Relaxed crystal structures

SrSb (P-62m), relaxed in r2SCAN:
{"group": "P-62m", "cell": {"a": 8.869, "c": 6.642}, "sites": [["Sr", "3f", 0.318, 0, 0], ["Sr", "3g", 0.6518, 0, 0.5], ["Sb", "2e", 0, 0, 0.2821], ["Sb", "4h", "1/3", "2/3", 0.2225]]}

BaSb (P-62m), relaxed in r2SCAN:
{"group": "P-62m", "cell": {"a": 9.333, "c": 6.95}, "sites": [["Ba", "3f", 0.3137, 0, 0], ["Ba", "3g", 0.6483, 0, 0.5], ["Sb", "2e", 0, 0, 0.2937], ["Sb", "4h", "1/3", "2/3", 0.2113]]}
